Relaxed structures: Cmcm CsCuO(100) on Pbca HfO2(001)

1 cell of CsCuO(100) on 1 of HfO2(001), with [001] along [100]; the film is strained by +2.5% and −2.5% in the plane and +0.1% along its normal. The learned potential PET-MAD placed the film on the substrate, for up to three pairs of terminations. DFT then relaxed up to 6 Å on each side of the interface, with the rest of the substrate held and the rest of the film rigid, and the same atoms of each slab alone.

The interface (16 Cs, 16 Cu, 28 Hf and 72 O atoms), relaxed in r2SCAN+rVV10:
132
Lattice="5.037 0 0 0 9.9676 0 0 0 56" pbc="T T F"
O 2.62 4.955 7.576
O 4.933 9.943 7.578
O 0.306 2.807 7.839
O 2.214 7.791 7.839
Hf 3.788 3.776 8.602
Hf 3.769 8.76 8.605
Hf 0.967 1.214 8.778
Hf 1.555 6.196 8.777
O 2.897 2.089 9.185
O 4.663 7.073 9.184
O 0.092 4.8 9.902
O 2.43 9.782 9.904
O 2.598 4.78 10.081
O 4.961 9.766 10.082
O 0.425 2.192 10.54
O 2.095 7.175 10.539
Hf 3.688 1.139 11.054
Hf 3.872 6.123 11.052
Hf 1.298 3.841 11.437
Hf 1.223 8.825 11.437
O 3.108 2.874 11.932
O 4.449 7.86 11.932
O 2.475 0.21 12.482
O 0.046 5.194 12.482
O 4.986 0.265 12.652
O 2.572 5.249 12.652
O 0.662 2.902 13.232
O 1.856 7.885 13.232
Hf 3.807 3.836 13.695
Hf 3.749 8.819 13.695
Hf 1.288 1.148 14.06
Hf 1.23 6.132 14.06
O 3.181 2.082 14.522
O 4.375 7.066 14.522
O 2.506 4.749 15.12
O 0.012 9.733 15.12
O 5.025 4.749 15.242
O 2.531 9.733 15.242
O 0.662 2.082 15.839
O 1.856 7.066 15.839
Hf 3.807 1.148 16.302
Hf 3.749 6.132 16.302
Hf 1.288 3.836 16.667
Hf 1.23 8.819 16.667
O 3.181 2.902 17.129
O 4.375 7.885 17.129
O 2.506 0.234 17.727
O 0.012 5.218 17.727
O 5.025 0.234 17.849
O 2.531 5.218 17.849
O 0.662 2.902 18.446
O 1.856 7.885 18.446
Hf 3.807 3.836 18.908
Hf 3.749 8.819 18.908
Hf 1.288 1.148 19.274
Hf 1.23 6.132 19.274
O 3.181 2.082 19.736
O 4.375 7.066 19.736
O 0.068 9.707 20.311
O 2.482 4.695 20.395
O 5.004 4.796 20.423
O 2.585 9.767 20.479
O 1.934 7.071 20.95
O 0.557 2.131 21.06
Hf 3.848 1.122 21.531
Hf 3.721 6.159 21.559
Hf 1.145 3.895 21.91
Hf 1.421 8.782 21.875
O 4.777 7.745 22.395
O 2.831 2.651 22.518
O 0.163 0.18 22.89
O 4.739 4.975 22.881
O 2.721 0.087 23.11
O 2.301 5.129 23.132
O 2.511 7.672 23.337
O 0.4 2.874 23.904
Hf 3.567 3.723 24.14
Hf 4.214 8.678 24.185
Hf 1.401 1.197 24.281
Hf 1.952 6.443 24.753
O 0.105 7.017 24.954
O 2.853 2.137 25.256
O 0.329 9.96 25.419
O 2.944 4.929 25.654
O 2.884 8.028 25.878
Cu 4.186 7.455 27.172
Cu 1.699 7.633 27.304
Cs 0.525 4.157 27.399
Cs 3.408 0.644 27.583
O 0.418 7.052 28.42
O 0.612 3.727 30.333
Cs 3.118 5.748 30.251
Cu 1.87 2.43 30.404
Cu 4.387 2.437 30.433
O 3.13 1.131 30.491
Cs 0.612 9.149 30.475
Cs 3.111 0.533 33.376
Cs 0.591 4.201 33.372
O 3.105 6.053 33.372
Cu 4.368 7.347 33.373
Cu 1.851 7.355 33.375
O 0.59 8.647 33.376
O 3.105 1.07 36.38
Cu 1.851 2.371 36.382
Cu 4.368 2.364 36.381
O 0.59 3.663 36.383
Cs 3.111 5.517 36.384
Cs 0.591 9.185 36.38
Cs 3.111 0.533 39.391
Cs 0.591 4.201 39.387
O 3.105 6.053 39.387
Cu 4.368 7.347 39.388
Cu 1.851 7.355 39.39
O 0.59 8.647 39.391
O 3.105 1.07 42.395
Cu 1.851 2.371 42.397
Cu 4.368 2.364 42.396
O 0.59 3.663 42.398
Cs 3.111 5.517 42.399
Cs 0.591 9.185 42.395
Cs 3.12 0.569 45.368
Cs 0.594 4.175 45.367
O 3.105 6.046 45.487
Cu 1.849 7.357 45.48
Cu 4.367 7.351 45.48
O 0.588 8.662 45.49
O 3.094 1.061 48.293
Cu 1.838 2.377 48.308
Cu 4.357 2.37 48.309
O 0.577 3.684 48.294
Cs 3.115 5.426 48.415
Cs 0.594 9.287 48.417

The strained slab of Cmcm CsCuO(100) alone (16 Cs, 16 Cu and 16 O atoms), relaxed in r2SCAN+rVV10:
48
Lattice="5.037 0 0 0 9.9676 0 0 0 34.56" pbc="T T F"
Cs 3.04 0.394 6.761
Cs 0.52 4.265 6.759
O 3.033 6 6.881
Cu 1.774 7.313 6.873
Cu 4.292 7.313 6.873
O 0.514 8.627 6.883
O 3.036 1.025 9.694
Cu 1.776 2.327 9.694
Cu 4.295 2.329 9.694
O 0.518 3.631 9.69
Cs 3.039 5.531 9.788
Cs 0.52 9.093 9.791
Cs 3.04 0.492 12.769
Cs 0.52 4.16 12.765
O 3.034 6.012 12.765
Cu 1.78 7.314 12.768
Cu 4.297 7.306 12.766
O 0.519 8.606 12.769
O 3.034 1.028 15.773
Cu 1.78 2.33 15.775
Cu 4.297 2.322 15.774
O 0.519 3.622 15.776
Cs 3.04 5.476 15.777
Cs 0.52 9.144 15.773
Cs 3.04 0.492 18.784
Cs 0.52 4.16 18.78
O 3.034 6.012 18.781
Cu 1.78 7.314 18.783
Cu 4.297 7.306 18.781
O 0.519 8.606 18.784
O 3.034 1.028 21.788
Cu 1.78 2.33 21.79
Cu 4.297 2.322 21.789
O 0.519 3.622 21.791
Cs 3.04 5.476 21.792
Cs 0.52 9.144 21.788
Cs 3.049 0.528 24.761
Cs 0.523 4.134 24.76
O 3.034 6.005 24.881
Cu 1.778 7.316 24.873
Cu 4.296 7.31 24.873
O 0.517 8.62 24.884
O 3.023 1.02 27.686
Cu 1.768 2.335 27.701
Cu 4.286 2.329 27.702
O 0.506 3.643 27.687
Cs 3.044 5.385 27.808
Cs 0.523 9.246 27.81
